Relaxed structures: Fd-3m PrPt2(100) on P63/mmc Hf2S(0001)

5 cells of PrPt2(100) on 15 of Hf2S(0001), with [031] along [7-5-20]; the film is strained by +0.7% and −3.1% in the plane and +1.8% along its normal. The learned potential PET-MAD placed the film on the substrate, for up to three pairs of terminations. DFT then relaxed up to 6 Å on each side of the interface, with the rest of the substrate held and the rest of the film rigid, and the same atoms of each slab alone.

The interface (60 Hf, 30 Pr, 60 Pt and 30 S atoms), relaxed in r2SCAN+rVV10:
180
Lattice="-3.3658 11.6593 0 -11.7801 -2.9148 0 0 0 36" pbc="T T F"
S -10.099 -0.004 6.557
S -6.734 -0.004 6.557
S -3.368 -0.004 6.557
S -11.782 2.911 6.557
S -8.416 2.911 6.557
S -5.051 2.911 6.557
S -1.685 2.911 6.557
S -13.465 5.826 6.557
S -10.099 5.826 6.557
S -6.734 5.826 6.557
S -3.368 5.826 6.557
S -11.782 8.741 6.557
S -8.416 8.741 6.557
S -5.051 8.74 6.557
S -3.368 11.655 6.557
Hf -11.779 -0.974 8.092
Hf -8.414 -0.974 8.092
Hf -5.048 -0.974 8.092
Hf -10.097 1.94 8.092
Hf -6.731 1.94 8.092
Hf -3.365 1.94 8.092
Hf -11.779 4.855 8.092
Hf -8.414 4.855 8.092
Hf -5.048 4.855 8.092
Hf -1.682 4.855 8.092
Hf -13.462 7.77 8.092
Hf -10.097 7.77 8.092
Hf -6.731 7.77 8.092
Hf -3.365 7.77 8.092
Hf -5.048 10.685 8.092
Hf -10.097 -1.944 10.502
Hf -11.78 0.971 10.502
Hf -8.415 0.971 10.502
Hf -5.049 0.971 10.502
Hf -1.683 0.971 10.502
Hf -13.463 3.886 10.502
Hf -10.097 3.886 10.502
Hf -6.732 3.886 10.502
Hf -3.366 3.886 10.502
Hf -11.78 6.801 10.502
Hf -8.415 6.801 10.502
Hf -5.049 6.801 10.502
Hf -10.097 9.716 10.502
Hf -6.732 9.716 10.502
Hf -3.366 9.716 10.502
S -11.784 2.907 12.231
S -8.401 2.902 12.243
S -13.449 5.821 12.245
S -10.095 5.838 12.245
S -6.747 5.833 12.245
S -5.062 8.744 12.226
S -10.089 0.002 12.258
S -6.714 0 12.281
S -3.363 0.007 12.283
S -0.006 0.004 12.261
S -5.034 2.913 12.284
S -1.691 2.903 12.288
S -3.354 5.815 12.258
S -11.776 8.739 12.259
S -8.423 8.754 12.25
Hf -3.378 9.671 13.946
Hf -10.085 -1.941 14.004
Hf -11.777 0.99 14.002
Hf -8.389 0.958 14.016
Hf -13.437 3.871 14.005
Hf -10.096 3.872 13.951
Hf -6.744 3.905 13.998
Hf -11.765 6.791 14.015
Hf -8.447 6.843 14.009
Hf -5.056 6.803 13.955
Hf -10.109 9.697 14.028
Hf -6.728 9.696 14.005
Hf -1.677 0.942 14.075
Hf -5.028 0.983 14.067
Hf -3.349 3.889 14.066
Hf -10.011 2.019 16.342
Hf -11.705 4.777 16.328
Hf -8.458 4.926 16.301
Hf -5.144 4.993 16.336
Hf -13.586 7.711 16.328
Hf -3.314 7.703 16.346
Hf -8.42 -1.02 16.417
Hf -11.745 -0.882 16.357
Hf -6.726 2.04 16.437
Hf -6.695 7.659 16.358
Hf -5.005 10.488 16.444
Hf -4.987 -1.028 16.462
Hf -1.585 4.884 16.463
Hf -10.197 7.806 16.534
Hf -3.209 1.974 16.623
Pt -3.11 -0.041 18.232
Pt -5.801 0.639 18.404
Pt -11.471 2.492 18.408
Pt -6.946 5.634 18.391
Pt -1.309 3.158 18.463
Pt -4.915 7.539 18.451
Pt -12.352 8.089 18.53
Pt -2.832 9.263 18.492
Pt -10.345 9.845 18.519
Pt -9.05 3.868 18.567
Pr -0.211 0.413 19.328
Pr -8.499 1.019 19.307
Pr -4.043 4.507 19.328
Pr -7.688 8.701 19.393
Pr -11.778 5.265 19.508
Pt -9.153 -1.707 20.509
Pt -11.149 0.324 20.498
Pt -7.024 3.807 20.494
Pt -8.822 5.857 20.535
Pt -2.97 7.35 20.541
Pt -4.796 9.405 20.485
Pt -5.096 1.876 20.577
Pt -13.051 2.265 20.565
Pt -10.568 7.996 20.577
Pt -3.343 -0.211 20.774
Pr -6.259 -0.862 21.426
Pr -5.885 6.575 21.384
Pr -2.23 2.465 21.485
Pr -9.99 3.108 21.494
Pr -13.637 7.2 21.501
Pt -9.112 0.23 22.433
Pt -12.773 4.25 22.445
Pt -11.098 -1.569 22.457
Pt -7.087 1.958 22.471
Pt -5.083 3.737 22.475
Pt -3.076 5.482 22.518
Pt -10.785 6.048 22.468
Pt -8.713 7.754 22.493
Pt -6.684 9.457 22.505
Pt -4.662 11.23 22.491
Pr -11.977 1.333 23.441
Pr -7.899 4.864 23.413
Pr -3.891 8.336 23.43
Pr -11.595 8.955 23.434
Pr -4.243 0.778 23.511
Pt -7.152 0.037 24.422
Pt -1.264 1.496 24.432
Pt -9.005 2.079 24.432
Pt -3.114 3.535 24.422
Pt -10.855 4.118 24.422
Pt -4.966 5.576 24.432
Pt -12.707 6.159 24.432
Pt -6.816 7.616 24.422
Pt -14.557 8.199 24.422
Pt -8.669 9.657 24.432
Pr -10.102 -0.684 25.396
Pr -6.063 2.814 25.396
Pr -2.024 6.311 25.396
Pr -9.766 6.894 25.396
Pr -5.727 10.392 25.396
Pt -5.23 -0.106 26.442
Pt -3.202 1.649 26.431
Pt -10.943 2.232 26.431
Pt -1.191 3.392 26.442
Pt -8.933 3.975 26.442
Pt -6.904 5.73 26.431
Pt -4.894 7.473 26.442
Pt -12.635 8.056 26.442
Pt -2.865 9.227 26.431
Pt -10.607 9.81 26.431
Pr -0.348 0.476 27.405
Pr -8.089 1.059 27.405
Pr -4.05 4.557 27.405
Pr -11.791 5.14 27.405
Pr -7.753 8.637 27.405
Pt -9.199 -1.666 28.375
Pt -3.26 -0.292 28.363
Pt -11.001 0.291 28.363
Pt -5.16 1.832 28.375
Pt -12.901 2.415 28.375
Pt -6.962 3.789 28.363
Pt -8.862 5.912 28.375
Pt -2.923 7.286 28.363
Pt -10.665 7.869 28.363
Pt -4.823 9.41 28.375
Pr -6.234 -0.983 29.351
Pr -2.195 2.515 29.351
Pr -9.936 3.098 29.351
Pr -5.897 6.596 29.351
Pr -13.638 7.179 29.351

The strained slab of Fd-3m PrPt2(100) alone (30 Pr and 60 Pt atoms), relaxed in r2SCAN+rVV10:
90
Lattice="-3.3658 11.6593 0 -11.7801 -2.9148 0 0 0 24" pbc="T T F"
Pt -5.212 -0.168 6.723
Pt -3.179 1.656 6.722
Pt -10.921 2.24 6.722
Pt -1.173 3.329 6.723
Pt -8.914 3.912 6.723
Pt -6.882 5.737 6.722
Pt -4.875 7.41 6.723
Pt -12.617 7.993 6.723
Pt -2.843 9.235 6.722
Pt -10.584 9.818 6.722
Pr -0.325 0.452 7.194
Pr -8.066 1.035 7.194
Pr -4.028 4.533 7.194
Pr -11.769 5.116 7.194
Pr -7.73 8.614 7.194
Pt -9.168 -1.738 8.57
Pt -3.26 -0.272 8.568
Pt -11.001 0.311 8.568
Pt -5.129 1.759 8.57
Pt -12.87 2.342 8.57
Pt -6.962 3.808 8.568
Pt -8.831 5.84 8.57
Pt -2.924 7.306 8.568
Pt -10.665 7.889 8.568
Pt -4.793 9.338 8.57
Pr -6.214 -1.005 9.434
Pr -2.175 2.492 9.434
Pr -9.917 3.075 9.434
Pr -5.878 6.573 9.434
Pr -13.619 7.156 9.434
Pt -11.093 -1.578 10.483
Pt -9.075 0.155 10.48
Pt -7.055 1.92 10.483
Pt -5.036 3.653 10.48
Pt -12.778 4.236 10.48
Pt -3.016 5.418 10.483
Pt -10.757 6.001 10.483
Pt -8.739 7.733 10.48
Pt -6.718 9.498 10.483
Pt -4.7 11.231 10.48
Pr -4.196 0.743 11.486
Pr -11.937 1.326 11.486
Pr -7.898 4.824 11.486
Pr -3.859 8.322 11.486
Pr -11.6 8.905 11.486
Pt -7.135 0.01 12.426
Pt -1.246 1.469 12.437
Pt -8.987 2.052 12.437
Pt -3.096 3.508 12.426
Pt -10.837 4.091 12.426
Pt -4.948 5.549 12.437
Pt -12.69 6.132 12.437
Pt -6.798 7.588 12.426
Pt -14.539 8.171 12.426
Pt -8.651 9.63 12.437
Pr -10.084 -0.711 13.4
Pr -6.045 2.786 13.4
Pr -2.006 6.284 13.4
Pr -9.748 6.867 13.4
Pr -5.709 10.365 13.4
Pt -5.212 -0.133 14.447
Pt -3.184 1.622 14.436
Pt -10.925 2.205 14.436
Pt -1.173 3.365 14.447
Pt -8.915 3.948 14.447
Pt -6.886 5.703 14.436
Pt -4.876 7.446 14.447
Pt -12.617 8.029 14.447
Pt -2.847 9.2 14.436
Pt -10.589 9.783 14.436
Pr -0.33 0.449 15.409
Pr -8.071 1.032 15.409
Pr -4.032 4.53 15.409
Pr -11.774 5.112 15.409
Pr -7.735 8.61 15.409
Pt -9.181 -1.693 16.38
Pt -3.242 -0.319 16.368
Pt -10.983 0.264 16.368
Pt -5.142 1.805 16.38
Pt -12.883 2.388 16.38
Pt -6.944 3.761 16.368
Pt -8.844 5.885 16.38
Pt -2.905 7.259 16.368
Pt -10.647 7.842 16.368
Pt -4.805 9.383 16.38
Pr -6.216 -1.01 17.356
Pr -2.177 2.488 17.356
Pr -9.918 3.071 17.356
Pr -5.879 6.569 17.356
Pr -13.62 7.152 17.356

The interface (60 Hf, 30 Pr, 60 Pt and 30 S atoms), relaxed in r2SCAN+rVV10:
180
Lattice="-3.3658 11.6593 0 -11.7801 -2.9148 0 0 0 38.4" pbc="T T F"
S -10.099 -0.004 7.677
S -6.734 -0.004 7.677
S -3.368 -0.004 7.677
S -11.782 2.911 7.677
S -8.416 2.911 7.677
S -5.051 2.911 7.677
S -1.685 2.911 7.677
S -13.465 5.826 7.677
S -10.099 5.826 7.677
S -6.734 5.826 7.677
S -3.368 5.826 7.677
S -11.782 8.741 7.677
S -8.416 8.741 7.677
S -5.051 8.74 7.677
S -3.368 11.655 7.677
Hf -11.779 -0.974 9.212
Hf -8.414 -0.974 9.212
Hf -5.048 -0.974 9.212
Hf -10.097 1.94 9.212
Hf -6.731 1.94 9.212
Hf -3.365 1.94 9.212
Hf -11.779 4.855 9.212
Hf -8.414 4.855 9.212
Hf -5.048 4.855 9.212
Hf -1.682 4.855 9.212
Hf -13.462 7.77 9.212
Hf -10.097 7.77 9.212
Hf -6.731 7.77 9.212
Hf -3.365 7.77 9.212
Hf -5.048 10.685 9.212
Hf -10.097 -1.944 11.621
Hf -11.78 0.971 11.621
Hf -8.415 0.971 11.621
Hf -5.049 0.971 11.621
Hf -1.683 0.971 11.621
Hf -13.463 3.886 11.621
Hf -10.097 3.886 11.621
Hf -6.732 3.886 11.621
Hf -3.366 3.886 11.621
Hf -11.78 6.801 11.621
Hf -8.415 6.801 11.621
Hf -5.049 6.801 11.621
Hf -10.097 9.716 11.621
Hf -6.732 9.716 11.621
Hf -3.366 9.716 11.621
S -10.105 0.022 13.364
S -6.721 -0.008 13.377
S -3.379 0.011 13.383
S -0.016 0.002 13.376
S -11.793 2.929 13.366
S -8.416 2.925 13.358
S -5.034 2.907 13.376
S -1.689 2.913 13.374
S -13.471 5.846 13.382
S -10.096 5.843 13.369
S -6.727 5.82 13.383
S -3.359 5.828 13.373
S -8.416 8.741 13.375
S -5.053 8.749 13.363
S -11.788 8.751 13.376
Hf -10.146 -1.872 15.097
Hf -11.806 0.995 15.113
Hf -8.387 1.002 15.091
Hf -1.7 0.966 15.138
Hf -6.727 3.813 15.11
Hf -13.47 3.925 15.124
Hf -10.112 3.899 15.102
Hf -3.337 3.89 15.14
Hf -11.761 6.819 15.122
Hf -8.413 6.797 15.126
Hf -5.022 6.811 15.107
Hf -10.103 9.668 15.129
Hf -6.726 9.736 15.115
Hf -3.413 9.723 15.123
Hf -5.095 0.988 15.158
Hf -8.418 -0.912 17.405
Hf -10.095 1.886 17.412
Hf -8.328 4.822 17.436
Hf -5.128 4.849 17.449
Hf -13.494 7.846 17.371
Hf -6.686 7.819 17.444
Hf -5.056 -1.024 17.463
Hf -3.423 1.953 17.532
Hf -11.757 4.882 17.547
Hf -11.993 -0.834 17.613
Hf -1.687 5.005 17.551
Hf -3.343 7.834 17.586
Hf -5.132 10.754 17.625
Hf -9.951 7.7 17.687
Hf -6.745 1.898 17.8
Pt -10.158 -1.943 19.248
Pt -3.698 5.871 19.41
Pt -11.965 7.131 19.38
Pt -8.824 0.781 19.451
Pt -5.145 3.215 19.528
Pt -9.796 5.38 19.473
Pt -8.076 8.955 19.456
Pt -5.229 8.442 19.561
Pt -1.37 0.795 19.681
Pt -13.255 4.518 19.694
Pr -4.195 0.368 20.391
Pr -10.974 2.786 20.436
Pr -6.958 5.968 20.408
Pr -7.369 -1.772 20.456
Pr -2.389 3.432 20.528
Pr -2.949 10.006 20.496
Pr -7.247 2.357 21.511
Pr -11.039 -0.985 21.839
Pr -10.864 6.409 21.973
Pr -3.549 6.528 22.301
Pr -6.295 9.323 22.387
Pt -2.273 1.037 22.735
Pt -4.28 3.073 22.809
Pt -8.175 -0.33 22.947
Pt -10.044 1.688 22.981
Pt -12.037 3.681 22.968
Pt -6.145 5.07 23.03
Pt -9.645 9.233 23.003
Pt -13.685 5.894 23.073
Pt -7.963 7.043 23.055
Pt -3.712 10.78 23.113
Pr -5.225 0.338 23.846
Pr -1.324 3.914 23.89
Pr -8.959 4.332 23.9
Pr -12.629 8.585 23.954
Pt -10.163 -0.23 24.913
Pt -0.468 1.063 24.908
Pt -8.114 1.514 24.941
Pt -6.08 3.2 24.93
Pt -4.065 4.96 24.906
Pt -9.873 7.367 24.949
Pt -5.819 10.919 24.939
Pt -11.779 5.54 24.964
Pt -2.102 6.79 24.987
Pt -7.79 9.072 24.994
Pr -7.292 -1.39 25.902
Pr -3.253 2.107 25.902
Pr -10.994 2.69 25.902
Pr -6.955 6.188 25.902
Pr -2.916 9.686 25.902
Pt -10.239 -2.119 26.862
Pt -4.346 -0.676 26.866
Pt -12.088 -0.093 26.866
Pt -6.2 1.379 26.862
Pt -8.049 3.405 26.866
Pt -2.162 4.876 26.862
Pt -9.903 5.459 26.862
Pt -4.01 6.903 26.866
Pt -11.751 7.486 26.866
Pt -5.864 8.957 26.862
Pr -1.41 0.062 27.976
Pr -9.151 0.645 27.976
Pr -5.112 4.143 27.976
Pr -12.853 4.726 27.976
Pr -8.814 8.223 27.976
Pt -6.278 -0.511 28.792
Pt -4.266 1.223 28.791
Pt -12.007 1.806 28.791
Pt -2.239 2.987 28.792
Pt -9.98 3.57 28.792
Pt -7.968 5.304 28.791
Pt -5.942 7.068 28.792
Pt -13.683 7.651 28.792
Pt -3.929 8.801 28.791
Pt -11.67 9.384 28.791
Pr -11.174 -1.102 30.45
Pr -7.135 2.396 30.45
Pr -3.096 5.893 30.45
Pr -10.837 6.476 30.45
Pr -6.798 9.974 30.45
Pt -8.257 -0.323 30.663
Pt -2.303 1.044 30.67
Pt -10.044 1.627 30.67
Pt -4.218 3.175 30.663
Pt -11.959 3.758 30.663
Pt -6.005 5.125 30.67
Pt -13.747 5.708 30.67
Pt -7.92 7.255 30.663
Pt -9.708 9.206 30.67
Pt -3.881 10.753 30.663

The strained slab of Fd-3m PrPt2(100) alone (30 Pr and 60 Pt atoms), relaxed in r2SCAN+rVV10:
90
Lattice="-3.3658 11.6593 0 -11.7801 -2.9148 0 0 0 25.6" pbc="T T F"
Pt -0.621 1.838 7.29
Pr -9.775 1.005 7.671
Pr -5.851 6.377 7.761
Pr -14.235 8.147 7.85
Pr -9.439 9.544 7.826
Pr -2.975 3.51 8.125
Pr -13.582 4.369 8.121
Pr -2.578 -0.248 8.36
Pt -7.12 0.322 8.7
Pt -10.254 3.875 8.736
Pt -4.26 8.897 8.677
Pt -8.833 -1.89 8.838
Pt -8.473 5.794 8.791
Pt -6.984 8.646 8.769
Pt -4.817 1.461 8.86
Pt -12.295 1.94 8.871
Pr -7.418 3.035 9.602
Pr -11.145 6.87 9.638
Pt -3.842 6.028 9.717
Pr -11.684 -0.702 9.969
Pt -13.994 6.231 10.494
Pt -2.717 1.576 10.736
Pt -4.604 3.561 10.748
Pt -12.239 4.149 10.729
Pt -6.476 5.647 10.74
Pt -10.186 9.656 10.729
Pt -4.143 11.118 10.718
Pt -8.752 0.02 10.779
Pt -10.407 2.113 10.805
Pt -8.392 7.665 10.768
Pr -5.353 8.392 11.358
Pr -5.533 0.56 11.506
Pr -1.867 4.559 11.57
Pr -9.358 4.85 11.706
Pr -13.055 8.893 11.688
Pt -8.444 1.937 12.649
Pt -12.226 6.068 12.632
Pt -2.791 -0.398 12.699
Pt -0.816 1.397 12.708
Pt -6.514 3.739 12.737
Pt -4.536 5.53 12.659
Pt -2.52 7.324 12.69
Pt -10.243 7.812 12.732
Pt -8.211 9.526 12.707
Pt -10.579 0.274 12.776
Pr -7.723 -0.947 13.665
Pr -3.684 2.55 13.665
Pr -11.425 3.133 13.665
Pr -7.386 6.631 13.665
Pr -3.347 10.129 13.665
Pt -10.671 -1.676 14.625
Pt -4.778 -0.232 14.629
Pt -12.519 0.35 14.629
Pt -6.632 1.822 14.625
Pt -8.48 3.848 14.629
Pt -2.593 5.319 14.625
Pt -10.334 5.902 14.625
Pt -4.441 7.346 14.629
Pt -12.182 7.929 14.629
Pt -6.295 9.4 14.625
Pr -1.841 0.505 15.739
Pr -9.582 1.088 15.739
Pr -5.543 4.586 15.739
Pr -13.285 5.169 15.739
Pr -9.246 8.667 15.739
Pt -8.736 -1.832 16.554
Pt -6.709 -0.068 16.555
Pt -4.697 1.666 16.554
Pt -12.438 2.249 16.554
Pt -2.671 3.43 16.555
Pt -10.412 4.013 16.555
Pt -8.399 5.747 16.554
Pt -6.373 7.511 16.555
Pt -14.114 8.094 16.555
Pt -4.36 9.244 16.554
Pr -11.605 -0.659 18.213
Pr -7.566 2.839 18.213
Pr -3.527 6.337 18.213
Pr -11.268 6.92 18.213
Pr -7.229 10.417 18.213
Pt -8.688 0.12 18.427
Pt -2.734 1.488 18.434
Pt -10.476 2.071 18.434
Pt -4.649 3.618 18.427
Pt -12.39 4.201 18.427
Pt -6.437 5.568 18.434
Pt -14.178 6.151 18.434
Pt -8.351 7.699 18.427
Pt -10.139 9.649 18.434
Pt -4.312 11.196 18.427
